Relaxed surfaces of Sr2Ga2O5 (Pbam)

Miller indices refer to the conventional cell with roughly a = 5.5 Å, b = 10.8 Å, c = 3.7 Å. A slab's termination, or an adsorbate's site, needn't be the most stable one. Unless it was free, the lattice is the bulk crystal's, which may come from another functional.

A (021) slab (16 Ga, 40 O and 16 Sr atoms), relaxed in r2SCAN+rVV10 with the first 20 atoms held:
72
Lattice="5.6037 0 0 0 13.2501 0 0 0 27.478" pbc="T T F"
O 2.802 1.557 12.213
O 0 8.182 12.213
Ga 4.15 2.77 13.018
Sr 4.329 5.985 12.953
Ga 4.256 9.395 13.018
Sr 4.077 12.61 12.953
O 1.749 6.283 13.151
O 1.053 12.908 13.151
O 0.135 3.756 13.672
O 2.666 10.381 13.672
O 2.937 3.957 13.806
O 5.468 10.582 13.806
O 4.551 1.43 14.327
O 3.854 8.055 14.327
Sr 1.527 1.728 14.525
Ga 1.348 4.943 14.46
Sr 1.275 8.353 14.525
Ga 1.454 11.568 14.46
O 0 6.155 15.265
O 2.802 12.78 15.265
O 0.211 1.11 7.902
O 2.591 7.735 7.902
Sr 1.763 5.586 8.332
Sr 1.039 12.211 8.332
O 5.348 4.024 8.592
O 3.057 10.649 8.592
Ga 0.902 2.518 8.72
Ga 1.9 9.143 8.72
O 2.493 3.334 8.985
O 0.309 9.959 8.985
Sr 3.983 1.508 9.772
Sr 4.422 8.133 9.772
Ga 4.478 4.771 9.995
Ga 3.928 11.396 9.995
O 3.106 5.91 10.439
O 0.309 5.99 10.428
O 5.299 12.535 10.439
O 2.493 12.615 10.428
O 0.649 1.866 10.591
O 2.153 8.491 10.591
Ga 1.393 0.453 11.45
O 4.328 3.604 11.376
Ga 1.409 7.078 11.45
O 4.077 10.229 11.376
Sr 1.684 3.87 11.488
Sr 1.118 10.495 11.488
Ga 4.21 0.635 16.028
Sr 4.486 3.843 15.99
Ga 4.195 7.26 16.028
Sr 3.92 10.468 15.99
O 1.526 4.109 16.102
O 1.275 10.734 16.102
O 3.451 5.847 16.887
O 4.955 12.472 16.887
O 0.304 1.803 17.039
O 2.497 8.428 17.039
O 3.111 1.723 17.05
O 5.295 8.348 17.05
Ga 1.676 2.942 17.483
Ga 1.126 9.567 17.483
Sr 1.181 6.205 17.706
Sr 1.62 12.83 17.706
O 5.295 4.379 18.493
O 3.111 11.004 18.493
Ga 3.704 5.195 18.758
Ga 4.702 11.82 18.758
O 2.547 3.689 18.886
O 0.255 10.314 18.886
Sr 4.564 2.127 19.146
Sr 3.841 8.752 19.146
O 3.013 6.603 19.576
O 5.393 13.228 19.576

A (241) slab (24 Ga, 60 O and 24 Sr atoms), relaxed in r2SCAN+rVV10 with the first 44 atoms held:
108
Lattice="9.226 0 0 2.4187 14.1816 0 0 0 27.5118" pbc="T T F"
O 2.341 7.497 11.609
Sr 5.388 11.146 11.92
O 6.168 0.059 12.04
Sr 7.089 7.665 11.972
O 9.865 11.535 12.007
Sr 1.42 0.449 12.127
Sr 8.944 3.93 12.075
O 4.466 4.097 12.437
O 9.39 8.617 12.73
Ga 2.767 3.293 12.809
O 8.345 1.392 12.898
O 1.948 5.099 12.89
O 4.777 8.806 12.882
Ga 8.654 10.331 12.875
O 3.157 12.189 12.89
Ga 6.887 14.048 12.904
O 3.732 1.58 13.049
Ga 10.355 6.904 12.97
O 8.656 6.1 13.342
Sr 4.178 6.267 13.704
Sr 2.476 9.748 13.652
O 6.954 10.138 13.739
Sr 6.033 2.532 13.808
O 5.675 12.843 13.773
Sr 10.153 13.233 13.86
O 1.555 2.7 14.17
Ga 9.081 1.896 14.542
O 6.479 7.22 14.463
O 8.263 3.701 14.622
O 1.866 7.408 14.614
Ga 5.742 8.934 14.608
O 9.472 10.792 14.622
Ga 3.976 12.65 14.637
O 7.853 14.176 14.63
Ga 7.444 5.506 14.703
O 0.821 0.182 14.782
O 5.745 4.703 15.074
Sr 1.267 4.87 15.437
Sr 8.791 8.351 15.385
Sr 3.122 1.135 15.54
O 4.043 8.74 15.472
O 2.764 11.446 15.505
Sr 7.242 11.835 15.592
O 7.87 1.302 15.902
O 7.525 5.291 7.726
Sr 6.907 3.051 8.377
Sr 6.122 6.9 8.697
O 7.78 8.757 8.804
O 9.336 3.499 9.035
Ga 8.77 5.335 9.014
O 2.391 0.838 9.092
O 6.197 11.805 9.098
O 4.883 4.17 9.409
O 6.306 0.928 9.466
O 10.1 6.41 9.483
Ga 6.702 10.014 9.49
Ga 1.037 2.04 9.602
Ga 5.042 13.217 9.577
O 5.258 8.965 10.004
Sr 9.94 8.704 10.118
O 3.437 12.645 10.208
Sr 8.32 12.766 10.152
O 9.002 1.013 10.394
Sr 4.317 1.907 10.424
Sr 2.77 5.309 10.41
O 7.452 5.555 10.553
Ga 5.744 4.684 10.974
O 2.827 9.912 11.03
Ga 7.314 1.266 11.075
O 1.979 2.859 11.113
O 4.936 6.523 11.123
O 7.643 10.376 11.135
Ga 3.997 8.338 11.227
O 6.087 13.584 11.157
Ga 2.385 11.64 11.282
O 6.71 3.035 11.366
O 3.501 5.765 16.146
Ga 10.244 11.341 16.23
Ga 6.214 0.462 16.284
O 5.275 2.277 16.389
O 8.232 5.941 16.398
Ga 2.897 7.534 16.437
O 6.543 9.397 16.355
O 4.986 12.606 16.377
Ga 4.466 4.116 16.538
O 9.802 13.069 16.482
O 2.758 3.244 16.959
Sr 7.441 3.491 17.102
Sr 5.894 6.892 17.088
O 10.435 7.787 17.118
O 9.193 10.336 17.303
Sr 0.271 0.096 17.394
Sr 4.309 10.215 17.36
O 7.371 14.016 17.508
Ga 9.174 6.759 17.91
Ga 7.587 9.764 17.935
O 9.337 2.39 18.029
O 3.905 7.872 18.046
Ga 5.928 12.967 18.022
O 5.328 4.629 18.103
O 7.82 7.962 18.419
O 6.433 11.176 18.414
Ga 1.441 3.465 18.498
O 10.101 5.301 18.477
O 2.431 0.042 18.708
Sr 4.089 1.9 18.815
Sr 3.304 5.749 19.135
O 2.685 3.509 19.785

A (110) slab (12 Ga, 30 O and 12 Sr atoms), relaxed in r2SCAN+rVV10:
54
Lattice="3.6646 0 0 0 12.3794 0 0 0 29.4759" pbc="T T F"
O 0 8.836 7.598
Ga 1.832 9.384 7.983
Sr 0 3.298 8.274
O 1.832 5.087 8.528
O 1.832 11.104 8.515
O 0 0.913 8.641
Ga 1.832 0.533 9.083
Sr 0 6.857 9.225
O 1.832 8.579 9.722
O 1.832 2.555 9.769
Sr 0 10.592 10.236
Ga 1.832 4.488 10.315
O 0 4.278 10.799
O 1.832 12.327 10.91
O 1.832 6.205 11.212
Sr 0 1.806 11.491
Ga 1.832 8.025 11.622
O 0 8.571 11.772
O 0 11.426 12.695
Ga 1.832 11.955 12.862
Sr 0 5.762 12.988
O 1.832 1.387 13.32
O 1.832 7.709 13.563
O 0 3.337 13.655
Ga 1.832 3.154 14.18
Sr 0 9.43 14.255
O 1.832 5.073 14.738
O 1.832 11.263 14.738
Sr 0 0.716 15.221
Ga 1.832 6.992 15.296
O 0 6.81 15.82
O 1.832 2.437 15.913
O 1.832 8.76 16.156
Sr 0 4.384 16.488
Ga 1.832 10.571 16.614
O 0 11.099 16.781
O 0 1.575 17.704
Ga 1.832 2.122 17.854
Sr 0 8.341 17.985
O 1.832 3.941 18.264
O 1.832 10.199 18.566
O 0 5.868 18.677
Ga 1.832 5.659 19.161
Sr 0 11.934 19.24
O 1.832 7.591 19.706
O 1.832 1.567 19.754
Sr 0 3.29 20.251
Ga 1.832 9.614 20.393
O 0 9.233 20.835
O 1.832 5.06 20.948
O 1.832 11.422 20.961
Sr 0 6.848 21.202
Ga 1.832 0.762 21.493
O 0 1.31 21.878

A (010) slab (4 Ga, 10 O and 4 Sr atoms), relaxed in r2SCAN+rVV10 with the first 8 atoms held:
18
Lattice="3.6646 0 0 0 5.6037 0 0 0 26.1968" pbc="T T F"
O 0 4.551 11.402
Sr 0 1.527 11.76
Ga 1.832 4.15 11.794
O 1.832 0.135 12.978
O 1.832 2.937 13.219
Ga 1.832 1.348 14.402
Sr 0 4.329 14.437
O 0 1.749 14.794
O 0 1.985 8.159
Ga 1.832 1.685 8.828
Sr 0 4.323 9.031
O 1.832 0.062 9.54
O 1.832 2.827 10.301
O 1.832 0.025 15.896
O 1.832 2.863 16.657
Sr 0 1.521 17.165
Ga 1.832 4.487 17.369
O 0 4.786 18.038

A (111) slab (16 Ga, 40 O and 16 Sr atoms), relaxed in r2SCAN+rVV10 with the first 30 atoms held:
72
Lattice="6.6956 0 0 2.0057 11.4566 0 0 0 26.6362" pbc="T T F"
O 6.154 8.534 11.001
O 3.8 6.609 11.141
Sr 5.757 10.997 11.416
Ga 2.559 11.004 11.52
O 1.803 4.855 11.57
O 6.032 3.676 11.841
O 3.687 9.404 11.841
O 3.565 2.497 12.111
Ga 4.815 7.804 12.162
Sr 1.617 7.811 12.265
O 1.568 0.743 12.54
O 6.145 6.431 12.683
O 7.916 10.274 12.68
Ga 7.16 4.881 12.941
Sr 3.962 4.821 13.026
Sr 6.096 1.709 13.61
Ga 2.898 1.65 13.695
O 3.913 0.099 13.953
O 4.148 7.712 13.956
O 1.795 5.788 14.096
Sr 3.751 10.176 14.371
O 6.493 4.034 14.525
Ga 7.249 10.183 14.475
O 4.026 2.855 14.796
O 1.681 8.583 14.796
O 1.559 1.676 15.066
Ga 2.809 6.983 15.117
Sr 6.307 6.99 15.22
O 8.264 11.378 15.495
O 5.91 9.453 15.635
O 5.615 2.227 7.063
O 1.88 1.424 7.185
Ga 0.544 2.633 7.499
Sr 3.59 3.284 7.603
Sr 5.706 0.108 8.531
Ga 2.584 0.368 8.549
O 5.695 7.32 8.461
O 5.589 10.352 8.507
O 1.165 3.849 8.624
Ga 6.982 8.288 9.239
Sr 3.826 8.626 9.282
O 3.711 1.631 9.399
O 1.672 6.779 9.406
O 8.263 9.511 9.417
O 4.079 4.241 9.723
O 1.31 0.075 9.827
Sr 6.218 5.526 9.932
Ga 2.747 5.517 10.125
Ga 4.769 2.606 10.742
Sr 1.476 2.494 10.751
O 5.862 1.061 10.955
O 4.197 5.469 15.681
Ga 5.289 3.925 15.895
Sr 1.887 4.036 15.885
Ga 0.616 1.013 16.511
Sr 3.84 1.004 16.704
O 2.053 6.455 16.809
O 5.98 2.289 16.913
O 6.348 4.9 17.237
O 3.801 8.476 17.219
O 3.696 11.208 17.23
Sr 8.238 9.361 17.354
Ga 5.082 9.699 17.397
O 2.198 2.682 18.012
Ga 7.474 6.162 18.088
Sr 4.352 6.422 18.105
O 6.475 7.635 18.13
O 6.369 10.667 18.175
Sr 6.468 3.246 19.033
Ga 2.819 3.898 19.138
O 1.483 5.107 19.451
O 4.444 4.303 19.573

A (221) slab (24 Ga, 60 O and 24 Sr atoms), relaxed in r2SCAN+rVV10 with the first 40 atoms held:
108
Lattice="9.226 0 0 -3.4036 11.9023 0 0 0 27.6765" pbc="T T F"
O 0.164 11.476 11.629
O 4.777 11.7 11.719
O 2.03 5.444 11.829
O 6.643 5.669 11.919
Sr 5.88 0.924 12.182
O 1.132 1.322 12.152
Ga 7.38 3.987 12.279
Sr -0.282 6.801 12.367
Ga 1.129 9.907 12.358
O 4.466 7.066 12.665
O 3.65 2.205 12.806
O 1.948 8.156 12.806
O -0.57 9.246 12.947
Sr 4.178 9.512 13.245
Ga -0.08 0.423 13.333
Ga 2.767 6.406 13.255
Sr 1.42 3.486 13.43
O 6.168 3.088 13.461
O -2.747 10.644 13.693
O 1.866 10.868 13.784
O -0.881 4.612 13.893
O 3.732 4.836 13.983
Sr 2.969 0.092 14.246
O 7.447 0.49 14.216
Ga 4.468 3.155 14.343
Sr 6.033 5.968 14.431
Ga -1.782 9.074 14.422
O 1.555 6.234 14.729
O 0.739 1.372 14.87
O -0.963 7.324 14.87
O 5.745 8.413 15.011
Ga -0.145 5.573 15.319
Sr 1.267 8.679 15.309
Ga 2.831 11.493 15.397
O 3.257 2.255 15.525
Sr 7.735 2.653 15.495
O 3.568 9.811 15.757
O -1.045 10.035 15.848
O 5.434 3.779 15.957
O 0.821 4.004 16.048
O 3.536 6.949 7.685
O 0.671 1.159 7.78
Sr 2.117 2.947 7.826
O -1.718 7.249 7.945
O 4.914 3.799 8.072
Sr 5.444 8.297 8.206
Ga -2.801 11.39 8.181
Ga 4.001 5.419 8.453
O 4.77 10.781 8.665
O 0.131 3.724 8.787
O -1.53 10.339 8.755
Sr 7.312 5.086 8.947
O 6.109 0.87 9.173
Sr 0.874 11.123 9.166
Ga 5.227 2.42 9.279
Ga -0.731 7.868 9.306
O 2.663 4.649 9.473
O 3.427 1.848 9.795
Sr 8.428 1.784 9.814
O 5.093 6.164 9.783
O 0.566 8.949 9.911
O 0.133 6.302 9.977
Ga 0.917 4.676 10.204
Sr 2.453 7.534 10.203
Ga 4.118 10.569 10.37
O 6.322 3.136 10.667
O 4.794 8.878 10.693
O -1.939 7.957 10.782
O 2.439 10.395 11.003
Ga 5.684 7.191 11.214
Sr -2 10.226 11.244
Ga 2.823 1.27 11.425
O -0.212 3.678 11.469
Sr 4.321 4.455 11.468
Sr 5.89 11.025 16.208
O 1.197 11.801 16.208
Ga 1.565 2.307 16.252
Sr 2.984 5.254 16.433
Ga 4.527 8.288 16.463
O -1.454 5.085 16.673
O 2.924 7.523 16.895
O 7.293 0.442 17.009
O 5.417 6.602 16.983
Ga 6.093 4.911 17.307
Sr -1.469 7.946 17.473
Ga 0.067 10.803 17.472
O 0.852 9.178 17.699
O 0.419 6.53 17.765
O 0.961 1.73 17.881
Sr 5.187 1.794 17.863
O 5.118 9.316 17.893
O -1.678 10.831 18.204
Ga 8.387 1.157 18.397
Ga 1.716 7.611 18.37
O 7.506 2.708 18.504
Sr 0.11 4.357 18.51
Sr 2.899 10.394 18.729
O 2.515 5.141 18.921
O 0.854 11.756 18.89
O 5.441 4.698 19.012
Ga 6.209 10.061 19.224
Ga 3.785 4.089 19.496
Sr 4.766 7.183 19.471
O 5.297 11.68 19.604
O 2.703 8.231 19.732
Sr 2.271 0.631 19.851
O 3.718 2.419 19.896
O 6.675 8.531 19.991

A (301) slab (28 Ga, 70 O and 28 Sr atoms), relaxed in r2SCAN+rVV10 with the first 49 atoms held:
126
Lattice="11.0385 0 0 0 12.3396 0 0 0 27.7865" pbc="T T F"
Sr 1.421 9.216 11.701
Ga 6.975 3.013 11.766
Ga 1.456 2.965 11.86
Sr 6.94 9.101 11.925
O 2.639 6.951 12.108
O 9.975 9 12.123
O 5.519 6.89 12.229
O 1.064 4.779 12.335
O 8.4 6.828 12.35
Sr 4.098 4.678 12.533
Ga 9.583 10.815 12.598
Ga 4.064 10.767 12.693
Sr 9.617 4.564 12.757
O 2.88 2.414 12.94
O 6.583 4.463 12.955
O 0 2.353 13.061
O 4.456 0.242 13.167
O 8.158 2.291 13.182
Sr 1.421 0.141 13.365
Ga 6.975 6.278 13.43
Ga 1.456 6.23 13.525
Sr 6.94 0.027 13.589
O 2.639 10.216 13.773
O 9.975 12.265 13.788
O 5.519 10.155 13.893
O 1.064 8.044 13.999
O 8.4 10.093 14.014
Sr 4.098 7.943 14.197
Ga 9.583 1.741 14.262
Ga 4.064 1.692 14.357
Sr 9.617 7.829 14.421
O 2.88 5.679 14.605
O 6.583 7.728 14.62
O 0 5.618 14.725
O 4.456 3.507 14.831
O 8.158 5.556 14.846
Sr 1.421 3.406 15.029
Ga 6.975 9.543 15.094
Ga 1.456 9.494 15.189
Sr 6.94 3.292 15.253
O 2.639 1.142 15.437
O 9.975 3.191 15.452
O 5.519 1.08 15.557
O 8.4 1.019 15.678
O 1.064 11.309 15.663
Ga 9.583 5.006 15.926
Sr 4.098 11.208 15.861
Ga 4.064 4.957 16.021
Sr 9.617 11.094 16.085
Sr 8.567 2.729 7.686
O 3.95 3.66 7.81
O 6.452 1.681 7.935
Ga 4.748 2.038 7.986
O 8.095 4.951 8.318
Sr 1.651 2.493 8.435
O 3.591 0.859 8.632
O 10.767 3.742 8.648
O 1.325 11.217 8.641
Ga 0.967 9.436 8.804
O 8.775 0.656 8.967
Sr 4.038 10.594 9.14
Sr 8.635 10.442 9.233
O 6.271 11.252 9.214
O 10.465 8.767 9.272
Ga 6.987 0.55 9.433
O 2.376 8.511 9.383
Ga 4.162 4.413 9.488
Ga 9.477 4.731 9.463
O 4.253 6.247 9.72
O 7.838 8.203 9.94
Sr 6.862 5.945 10.118
Sr 1.471 5.997 10.062
O 2.608 3.784 10.322
Ga 1.338 12.046 10.303
O 10.182 6.117 10.456
O 1.145 1.524 10.569
O 5.437 3.665 10.559
O 8.532 3.604 10.742
Ga 9.386 7.759 10.831
O 6.585 1.302 11.119
Sr 4.116 1.387 11.056
Ga 4.126 7.499 11.122
Sr 9.557 1.219 11.192
O 2.911 11.52 11.155
O 4.409 9.325 11.34
O 0.085 11.364 11.434
O 8.223 11.331 11.488
O 2.871 8.992 16.196
O 10.923 8.935 16.289
O 6.672 11.028 16.3
O 4.58 6.733 16.432
O 8.135 8.827 16.569
Ga 6.886 0.495 16.697
Sr 1.355 6.518 16.823
Sr 6.996 6.548 16.786
Ga 1.559 0.272 17.009
O 2.713 4.365 17.037
O 9.77 6.474 17.113
O 5.624 4.321 17.154
O 0.853 1.948 17.324
O 8.39 4.168 17.363
Ga 9.684 8.257 17.493
Sr 3.823 2.193 17.755
O 3.136 12.136 17.808
Sr 9.488 1.81 17.861
Ga 4.133 7.66 18.016
O 6.739 1.727 18.063
O 4.82 9.324 18.171
Ga 6.856 3.562 18.273
O 0.459 11.596 18.386
O 8.555 11.733 18.358
Sr 2.364 9.942 18.532
Sr 7.03 9.716 18.645
O 0.676 4.968 18.653
O 2.432 7.522 18.674
Ga 0.909 3.095 18.957
Ga 10.01 10.917 18.986
O 7.684 7.186 19.139
O 9.777 9.134 19.112
Sr 9.54 5.15 19.406
O 4.803 6.588 19.509
O 2.572 2.894 19.635
Sr 2.805 5.242 19.638
O 10.295 2.874 19.709
Ga 6.45 6.072 19.747
O 6.973 4.356 19.928

A (101) slab (16 Ga, 40 O and 16 Sr atoms), relaxed in r2SCAN+rVV10 with the first 26 atoms held:
72
Lattice="6.6956 0 0 0 11.0385 0 0 0 27.8056" pbc="T T F"
O 3.8 8.158 11.677
O 1.22 1.064 12.179
Sr 1.407 4.098 12.3
Ga 4.815 9.583 12.34
Ga 4.904 4.064 12.398
Sr 1.617 9.617 12.438
O 1.803 6.583 12.56
O 5.919 2.639 13.062
O 6.032 5.519 13.136
O 6.145 8.4 13.21
O 3.565 4.456 13.712
Sr 3.751 1.421 13.834
Ga 0.553 1.456 13.932
Ga 0.464 6.975 13.874
Sr 3.962 6.94 13.972
O 4.148 9.975 14.093
O 1.568 2.88 14.595
O 1.681 0 14.67
O 1.795 8.158 14.744
O 5.91 1.064 15.246
Sr 6.096 4.098 15.368
Ga 2.809 9.583 15.407
Ga 2.898 4.064 15.465
Sr 6.307 9.617 15.505
O 6.493 6.583 15.627
O 3.913 2.639 16.129
O 3.21 2.723 7.328
Sr 1.173 1.55 7.672
Ga 4.839 2.232 7.667
O 6.109 3.57 7.835
O 5.524 0.771 8.354
O 5.933 8.752 8.604
Sr 3.4 4.386 9.222
Sr 3.8 9.397 9.317
O 1.751 0.011 9.382
Ga 0.193 4.12 9.421
Ga 0.411 9.699 9.516
O 3.808 6.624 9.595
O 1.252 2.643 9.838
O 1.289 5.461 9.978
O 1.515 8.415 10.253
O 5.507 4.311 10.624
Sr 5.973 7.013 10.633
Ga 2.419 1.304 10.814
Sr 5.785 1.41 10.832
Ga 2.485 6.973 10.8
O 6.159 10.089 11.135
O 3.511 2.8 11.387
O 3.715 0.019 11.463
O 3.998 5.539 16.343
O 4.203 8.319 16.418
O 1.554 4.57 16.671
Ga 5.228 1.454 17.006
Ga 5.294 6.824 16.992
Sr 1.929 6.929 16.973
Sr 1.74 1.493 17.172
O 2.207 9.831 17.182
O 6.198 2.896 17.553
O 6.424 10.98 17.827
O 6.461 8.162 17.968
O 3.906 1.105 18.211
Ga 0.607 4.18 18.29
O 5.962 5.53 18.424
Ga 0.825 9.639 18.384
Sr 3.914 3.877 18.489
Sr 4.314 9.906 18.584
O 1.781 3.233 19.201
O 2.189 6.29 19.452
O 1.604 9.09 19.97
Sr 6.54 7.069 20.134
Ga 2.874 7.752 20.139
O 4.504 8.242 20.477

A (311) slab (28 Ga, 70 O and 28 Sr atoms), relaxed in r2SCAN+rVV10 with the first 50 atoms held:
126
Lattice="11.6309 0 0 -3.4639 11.8434 0 0 0 28.0821" pbc="T T F"
O -1.3 4.599 11.836
O -0.382 7.131 11.847
Sr 7.973 3.685 11.883
O 7.165 1.081 12.085
Ga 4.888 4.569 12.154
Sr 3.123 10.396 12.307
O 9.899 1.945 12.395
O 2.352 7.866 12.395
Sr 1.58 5.336 12.484
Ga -0.185 11.164 12.637
O 1.002 2.808 12.706
Sr 0.194 0.204 12.908
O 5.085 8.602 12.944
O 6.003 11.133 12.955
Ga -1.505 6.05 13.071
O 3.074 1.151 13.164
O 3.938 5.802 13.272
Ga 8.517 0.903 13.366
Sr 6.818 6.749 13.529
O 9.176 7.663 13.481
O -1.537 10.195 13.492
O 6.011 4.145 13.731
Ga 3.733 7.633 13.8
Sr 5.432 1.617 13.952
O 8.744 5.009 14.041
O 1.197 10.93 14.041
Sr 0.425 8.4 14.13
Ga 2.125 2.384 14.282
O -0.153 5.872 14.351
O 8.312 2.354 14.601
Sr 10.67 3.268 14.554
O 3.931 11.666 14.59
Ga -2.66 9.114 14.716
O 1.92 4.215 14.81
O 2.784 8.866 14.918
Ga 7.363 3.967 15.011
O 0.772 1.415 15.138
O 8.022 10.727 15.127
Sr 5.664 9.813 15.174
O 4.856 7.209 15.377
Ga 2.578 10.697 15.445
Sr 4.278 4.681 15.598
O 3.506 2.151 15.687
O 7.59 8.073 15.687
Sr -0.729 11.464 15.775
Ga 0.97 5.449 15.928
O -1.307 8.936 15.997
O 6.24 2.886 16.235
O 7.158 5.418 16.246
Sr 9.516 6.332 16.199
O 0.04 9.907 7.529
O 4.675 2.517 7.777
O 2.379 4.539 7.803
Ga 2.94 2.852 7.895
Ga -1.523 9.56 8.143
Sr 4.402 0.052 8.276
O -2.856 10.845 8.256
O 2.257 1.361 8.669
Sr 6.088 4.26 8.731
Sr 6.962 9.247 8.814
O 6.023 6.948 8.851
O -2.218 8.154 9.021
Ga 2.121 5.189 9.477
Ga 0.874 0.243 9.606
Sr -1.064 5.908 9.648
O 7.318 2.354 9.659
O 8.34 5.229 9.74
O 1.707 7.017 9.732
O -0.271 1.62 10.115
Ga 7.236 6.572 10.173
Sr 9.155 0.626 10.333
O 0.775 4.254 10.287
O 4.833 9.899 10.372
O 4.904 0.245 10.564
O 3.547 4.868 10.63
Sr 4.282 7.37 10.557
Ga 6.048 1.59 10.678
O 7.523 10.699 10.755
Sr 2.82 2.14 10.986
Ga 1.03 8.064 11.097
O -1.513 11.629 11.076
O 7.214 8.1 11.238
Ga -0.319 3.031 11.359
O 6.21 5.545 11.374
Sr -2.118 9.093 11.351
O 0.531 9.738 11.555
O 5.035 2.824 11.66
Ga 6.163 9.714 11.684
Ga 11.326 0.303 16.398
O 0.822 7.193 16.422
O 5.327 0.279 16.527
Sr 7.976 0.924 16.731
O -0.352 4.472 16.708
Ga 6.177 6.986 16.723
O 10.275 1.917 16.844
Ga 4.828 1.953 16.985
O 3.907 10.231 17.006
Sr 3.038 7.877 17.097
O 6.502 11.161 17.327
Ga -0.19 8.427 17.404
Sr 1.576 2.647 17.525
O 2.31 5.149 17.452
O 0.954 9.773 17.518
O 1.025 0.118 17.71
Sr 8.334 9.391 17.749
O 5.083 5.763 17.795
Ga 10.253 3.445 17.909
O 6.129 8.397 17.967
O 4.151 3.001 18.35
O 9.149 4.788 18.342
Sr 6.922 4.109 18.434
O -1.46 7.663 18.423
Ga 4.984 9.775 18.476
Ga 3.737 4.828 18.605
O 8.075 1.863 19.061
O -0.166 3.069 19.231
Sr 10.526 0.77 19.269
Sr -0.231 5.757 19.351
O 3.601 8.656 19.413
Sr 1.456 9.966 19.806
O 5.25 11.016 19.826
Ga 7.38 0.458 19.939
Ga 2.918 7.165 20.188
O 3.479 5.478 20.279
O 1.183 7.5 20.305
O 5.818 0.11 20.553

A (011) slab (32 Ga, 80 O and 32 Sr atoms), relaxed in r2SCAN+rVV10 with the first 54 atoms held:
144
Lattice="11.2075 0 0 0 11.6309 0 0 0 29.3118" pbc="T T F"
O 2.937 6.24 12.086
O 8.541 6.24 12.086
Sr 4.077 1.58 12.469
Sr 9.681 1.58 12.469
Ga 1.348 7.363 12.458
Ga 6.951 7.363 12.458
O 1.053 1.92 12.582
O 6.656 1.92 12.582
O 0 8.744 12.917
O 5.604 8.744 12.917
O 4.551 3.938 13.252
O 10.155 3.938 13.252
Sr 1.527 4.278 13.365
Sr 7.13 4.278 13.365
Ga 4.256 10.126 13.376
Ga 9.86 10.126 13.376
O 2.666 11.249 13.748
O 8.27 11.249 13.748
O 5.468 11.478 13.824
O 11.072 11.478 13.824
Ga 1.454 0.97 14.197
Ga 7.058 0.97 14.197
Sr 4.329 6.818 14.208
Sr 9.932 6.818 14.208
O 1.749 7.158 14.321
O 7.353 7.158 14.321
O 2.802 2.352 14.656
O 8.406 2.352 14.656
O 3.854 9.176 14.991
O 9.458 9.176 14.991
Ga 4.15 3.733 15.115
Ga 9.753 3.733 15.115
Sr 1.275 9.516 15.104
Sr 6.879 9.516 15.104
O 0.135 4.856 15.487
O 5.739 4.856 15.487
O 2.937 5.085 15.563
O 8.541 5.085 15.563
Sr 4.077 0.425 15.947
Sr 9.681 0.425 15.947
Ga 1.348 6.208 15.936
Ga 6.951 6.208 15.936
O 1.053 0.765 16.06
O 6.656 0.765 16.06
O 0 7.59 16.395
O 5.604 7.59 16.395
O 4.551 2.784 16.73
O 10.155 2.784 16.73
Sr 1.527 3.123 16.843
Sr 7.13 3.123 16.843
Ga 4.256 8.971 16.853
Ga 9.86 8.971 16.853
O 2.666 10.094 17.226
O 8.27 10.094 17.226
O 3.476 4.812 7.451
Ga 9.709 6.746 8.048
O 9.39 0.33 8.101
O 3.958 0.363 8.078
Sr 6.818 0.416 8.147
Sr 1.37 0.489 8.163
O 9.129 5.114 8.196
Ga 4.292 6.207 8.167
O 5.916 7.055 8.399
O 8.708 8.191 8.408
O 3.034 7.521 8.646
O 0.143 7.094 8.719
Sr 9.674 2.799 8.824
Sr 4.122 2.91 8.822
Ga 6.963 8.459 8.959
O 0.835 10.053 9.015
O 6.697 2.939 9.123
O 0.962 3.01 9.092
Ga 1.483 8.394 9.057
O 6.151 10.055 9.139
Sr 1.734 5.271 9.486
Sr 7.085 5.281 9.737
Ga 4.114 11.447 9.816
Ga 9.695 11.494 9.83
O 4.541 5.206 9.867
O 2.595 0.825 10.369
O 5.429 0.953 10.437
O 11.056 0.974 10.384
O 8.195 0.796 10.484
Ga 6.919 2.068 10.723
Ga 1.401 2.203 10.726
Sr 4.329 7.963 10.723
Sr 9.928 8.086 10.734
O 7.33 8.215 10.833
O 8.777 3.647 10.928
O 1.733 8.334 10.944
O 2.814 3.534 11.129
O 4.002 10.331 11.39
O 9.627 10.345 11.39
Sr 6.81 10.627 11.545
Sr 1.248 10.71 11.517
Ga 4.144 4.897 11.656
O 0.133 5.959 11.732
Ga 9.786 4.92 11.755
O 5.767 5.987 12.079
O 5.441 10.347 17.233
O 11.075 10.375 17.579
Ga 1.422 11.414 17.557
Ga 7.064 11.437 17.655
Sr 9.959 5.624 17.794
Sr 4.398 5.707 17.767
O 1.581 5.989 17.922
O 7.205 6.003 17.922
O 8.393 1.169 18.182
O 2.43 1.056 18.384
O 9.475 8 18.368
O 3.877 8.119 18.479
Ga 9.806 2.5 18.586
Ga 4.288 2.635 18.589
Sr 1.279 8.248 18.578
Sr 6.879 8.371 18.589
O 3.013 3.907 18.828
O 0.152 3.729 18.928
O 5.778 3.751 18.875
O 8.613 3.878 18.942
O 6.667 11.128 19.444
Ga 1.512 4.84 19.481
Ga 7.094 4.887 19.496
Sr 4.123 11.053 19.575
Sr 9.473 11.063 19.826
O 10.245 1.693 20.219
O 4.51 1.764 20.189
O 5.056 6.279 20.173
O 10.372 6.281 20.297
Ga 9.725 7.94 20.255
Ga 4.244 7.875 20.353
Sr 7.086 1.793 20.489
Sr 1.533 1.904 20.488
O 11.064 9.24 20.593
O 8.174 8.813 20.666
O 2.499 8.143 20.904
O 5.292 9.279 20.913
Sr 9.838 4.214 21.149
Ga 6.915 10.127 21.145
O 2.078 11.22 21.115
Sr 4.39 4.287 21.165
O 7.25 4.34 21.234
O 1.818 4.373 21.211
Ga 1.498 9.588 21.264
O 7.732 11.522 21.861
